Relaxed structures from a DFT study of SiHF adsorbed on Si/Ti-terminated Ti5Si3(0001)

They can include metastable forms and reference structures, such as a clean host or a free molecule. Learned potentials proposed many of the starting structures, and made any amorphous part.

A slab (FHSi37Ti54, net moment 2.1 μB), relaxed in rev-vdW-DF2 with the first 48 atoms held:
93
Lattice="12.894 0 0 -6.447 11.1665 0 0 0 25" pbc="T T F"
Si 6.447 0.807 6
Si 2.525 1.458 6
Si 10.369 1.458 6
Ti 0 1.858 6
Ti 4.838 2.793 6
Ti 8.056 2.793 6
Si 0 4.529 6
Si 3.922 5.18 6
Si 8.972 5.18 6
Ti 6.447 5.58 6
Ti -1.609 6.515 6
Ti 1.609 6.515 6
Si 6.447 8.251 6
Si -2.525 8.902 6
Si 2.525 8.902 6
Ti 0 9.303 6
Ti -4.838 10.237 6
Ti 4.838 10.237 6
Ti 4.298 0 7.276
Ti 8.596 0 7.276
Ti -2.149 3.722 7.276
Ti 2.149 3.722 7.276
Ti -4.298 7.444 7.276
Ti 4.298 7.444 7.276
Ti 1.609 0.929 8.552
Ti 11.285 0.929 8.552
Ti 6.447 1.864 8.552
Si 3.922 2.264 8.552
Si 8.972 2.264 8.552
Si 0 2.915 8.552
Ti 4.838 4.651 8.552
Ti 8.056 4.651 8.552
Ti 0 5.586 8.552
Si -2.525 5.987 8.552
Si 2.525 5.987 8.552
Si 6.447 6.637 8.552
Ti -1.609 8.373 8.552
Ti 1.609 8.373 8.552
Ti 6.447 9.308 8.552
Si -3.922 9.709 8.552
Si 3.922 9.709 8.552
Si 0 10.36 8.552
Ti 4.298 0 9.829
Ti 8.596 0 9.829
Ti -2.149 3.722 9.829
Ti 2.149 3.722 9.829
Ti -4.298 7.444 9.829
Ti 4.298 7.444 9.829
Ti -1.573 6.533 11.045
Ti 1.576 6.534 11.034
Ti 0.004 9.276 11.039
Si 6.446 0.765 11.111
Si 2.548 1.469 11.082
Si 10.336 1.474 11.094
Ti -0.004 1.82 11.082
Ti 4.862 2.81 11.085
Ti 8.026 2.812 11.082
Si 0.001 4.494 11.145
Si 3.877 5.205 11.124
Si 9.013 5.205 11.119
Ti 6.446 5.552 11.085
Si 6.447 8.227 11.077
Si -2.552 8.918 11.101
Si 2.552 8.917 11.103
Ti -4.867 10.254 11.078
Ti 4.863 10.255 11.084
Ti 4.275 0.008 12.537
Ti 2.145 3.677 12.537
Ti 10.752 3.703 12.545
Ti 4.335 7.476 12.529
Ti 8.562 7.465 12.53
Ti 2.158 11.154 12.546
Ti 1.634 0.943 13.474
Ti 11.256 0.938 13.476
Ti 6.447 1.848 13.479
Ti 4.846 4.642 13.48
Ti 8.059 4.648 13.481
Si 2.557 5.973 13.536
Ti 1.595 8.329 13.513
Ti -1.633 8.367 13.52
Ti 6.441 9.287 13.471
Ti 0.018 5.597 13.625
Si -2.539 5.993 13.585
Si -0.012 10.342 13.618
Si 3.963 2.279 13.698
Si 8.936 2.276 13.677
Si -0.002 2.862 13.677
Si 6.447 6.591 13.699
Si -3.97 9.735 13.679
Si 3.955 9.728 13.695
Si -0.157 7.676 15.321
H 1.356 8.1 15.509
F 0.071 5.965 15.718

A slab (FHSi37Ti54, net moment 3.1 μB), relaxed in rev-vdW-DF2 with the first 48 atoms held:
93
Lattice="12.894 0 0 -6.447 11.1665 0 0 0 25" pbc="T T F"
Si 6.447 0.807 6
Si 2.525 1.458 6
Si 10.369 1.458 6
Ti 0 1.858 6
Ti 4.838 2.793 6
Ti 8.056 2.793 6
Si 0 4.529 6
Si 3.922 5.18 6
Si 8.972 5.18 6
Ti 6.447 5.58 6
Ti -1.609 6.515 6
Ti 1.609 6.515 6
Si 6.447 8.251 6
Si -2.525 8.902 6
Si 2.525 8.902 6
Ti 0 9.303 6
Ti -4.838 10.237 6
Ti 4.838 10.237 6
Ti 4.298 0 7.276
Ti 8.596 0 7.276
Ti -2.149 3.722 7.276
Ti 2.149 3.722 7.276
Ti -4.298 7.444 7.276
Ti 4.298 7.444 7.276
Ti 1.609 0.929 8.552
Ti 11.285 0.929 8.552
Ti 6.447 1.864 8.552
Si 3.922 2.264 8.552
Si 8.972 2.264 8.552
Si 0 2.915 8.552
Ti 4.838 4.651 8.552
Ti 8.056 4.651 8.552
Ti 0 5.586 8.552
Si -2.525 5.987 8.552
Si 2.525 5.987 8.552
Si 6.447 6.637 8.552
Ti -1.609 8.373 8.552
Ti 1.609 8.373 8.552
Ti 6.447 9.308 8.552
Si -3.922 9.709 8.552
Si 3.922 9.709 8.552
Si 0 10.36 8.552
Ti 4.298 0 9.829
Ti 8.596 0 9.829
Ti -2.149 3.722 9.829
Ti 2.149 3.722 9.829
Ti -4.298 7.444 9.829
Ti 4.298 7.444 9.829
Ti -4.869 10.247 11.036
Ti 4.86 10.251 11.034
Si 6.449 0.79 11.074
Si 2.55 1.471 11.106
Si 10.331 1.476 11.09
Ti -0.011 1.81 11.071
Ti 4.862 2.813 11.076
Ti 8.028 2.819 11.076
Si 0.003 4.483 11.11
Si 3.893 5.197 11.093
Si 9.009 5.198 11.1
Ti 6.451 5.548 11.08
Ti -1.575 6.534 11.084
Ti 1.579 6.534 11.084
Si 6.445 8.218 11.118
Si -2.558 8.925 11.114
Si 2.559 8.924 11.117
Ti 0.001 9.277 11.083
Ti 4.352 0.015 12.532
Ti 8.553 0.023 12.533
Ti -2.132 3.708 12.547
Ti 2.154 3.725 12.543
Ti -4.294 7.436 12.54
Ti 4.298 7.422 12.538
Ti 1.682 0.929 13.529
Ti 11.203 0.905 13.509
Ti 6.452 1.854 13.472
Ti 4.841 4.682 13.473
Ti 8.062 4.681 13.474
Ti 0.002 5.562 13.481
Ti -1.6 8.366 13.471
Ti 1.604 8.367 13.478
Ti 6.455 9.481 13.459
Si -3.892 9.712 13.605
Si 3.898 9.693 13.588
Si 3.977 2.3 13.667
Si 8.925 2.301 13.677
Si 0.025 2.873 13.681
Si -2.491 5.998 13.675
Si 2.492 6.002 13.685
Si 6.451 6.644 13.669
Si 0.005 10.31 13.713
Si 0.024 0.483 15.278
H 11.412 1.036 15.375
F 0.081 0.028 16.835

A slab (FHSi37Ti54, net moment 2.8 μB), relaxed in rev-vdW-DF2 with the first 48 atoms held:
93
Lattice="12.894 0 0 -6.447 11.1665 0 0 0 25" pbc="T T F"
Si 6.447 0.807 6
Si 2.525 1.458 6
Si 10.369 1.458 6
Ti 0 1.858 6
Ti 4.838 2.793 6
Ti 8.056 2.793 6
Si 0 4.529 6
Si 3.922 5.18 6
Si 8.972 5.18 6
Ti 6.447 5.58 6
Ti -1.609 6.515 6
Ti 1.609 6.515 6
Si 6.447 8.251 6
Si -2.525 8.902 6
Si 2.525 8.902 6
Ti 0 9.303 6
Ti -4.838 10.237 6
Ti 4.838 10.237 6
Ti 4.298 0 7.276
Ti 8.596 0 7.276
Ti -2.149 3.722 7.276
Ti 2.149 3.722 7.276
Ti -4.298 7.444 7.276
Ti 4.298 7.444 7.276
Ti 1.609 0.929 8.552
Ti 11.285 0.929 8.552
Ti 6.447 1.864 8.552
Si 3.922 2.264 8.552
Si 8.972 2.264 8.552
Si 0 2.915 8.552
Ti 4.838 4.651 8.552
Ti 8.056 4.651 8.552
Ti 0 5.586 8.552
Si -2.525 5.987 8.552
Si 2.525 5.987 8.552
Si 6.447 6.637 8.552
Ti -1.609 8.373 8.552
Ti 1.609 8.373 8.552
Ti 6.447 9.308 8.552
Si -3.922 9.709 8.552
Si 3.922 9.709 8.552
Si 0 10.36 8.552
Ti 4.298 0 9.829
Ti 8.596 0 9.829
Ti -2.149 3.722 9.829
Ti 2.149 3.722 9.829
Ti -4.298 7.444 9.829
Ti 4.298 7.444 9.829
Ti -1.587 6.529 11.034
Ti 1.578 6.524 11.036
Si 6.45 0.761 11.11
Si 2.563 1.476 11.099
Si 10.34 1.474 11.093
Ti 0.004 1.826 11.08
Ti 4.872 2.811 11.084
Ti 8.026 2.812 11.084
Si -0.002 4.496 11.119
Si 3.889 5.203 11.114
Si 9.006 5.202 11.117
Ti 6.448 5.556 11.083
Si 6.449 8.235 11.074
Si -2.562 8.92 11.09
Si 2.55 8.915 11.106
Ti -0.011 9.255 11.072
Ti -4.866 10.264 11.076
Ti 4.863 10.258 11.076
Ti 8.602 0.003 12.543
Ti 2.154 3.714 12.54
Ti 10.745 3.7 12.538
Ti 4.353 7.459 12.532
Ti 8.553 7.468 12.533
Ti -2.132 11.153 12.547
Ti 1.615 0.959 13.474
Ti 11.289 0.961 13.473
Ti 6.449 1.839 13.481
Ti 4.847 4.644 13.471
Ti 8.052 4.645 13.478
Ti 0.009 5.76 13.46
Ti -1.691 8.349 13.508
Ti 1.683 8.373 13.527
Ti 6.453 9.298 13.472
Si -2.549 5.971 13.588
Si 2.555 5.991 13.605
Si 3.956 2.276 13.675
Si 8.939 2.28 13.685
Si 0.004 2.923 13.668
Si 6.452 6.588 13.713
Si -3.968 9.745 13.677
Si 3.978 9.745 13.668
Si 0.025 10.318 13.681
Si 0.025 7.932 15.277
H -1.482 8.483 15.374
F 0.088 7.491 16.839
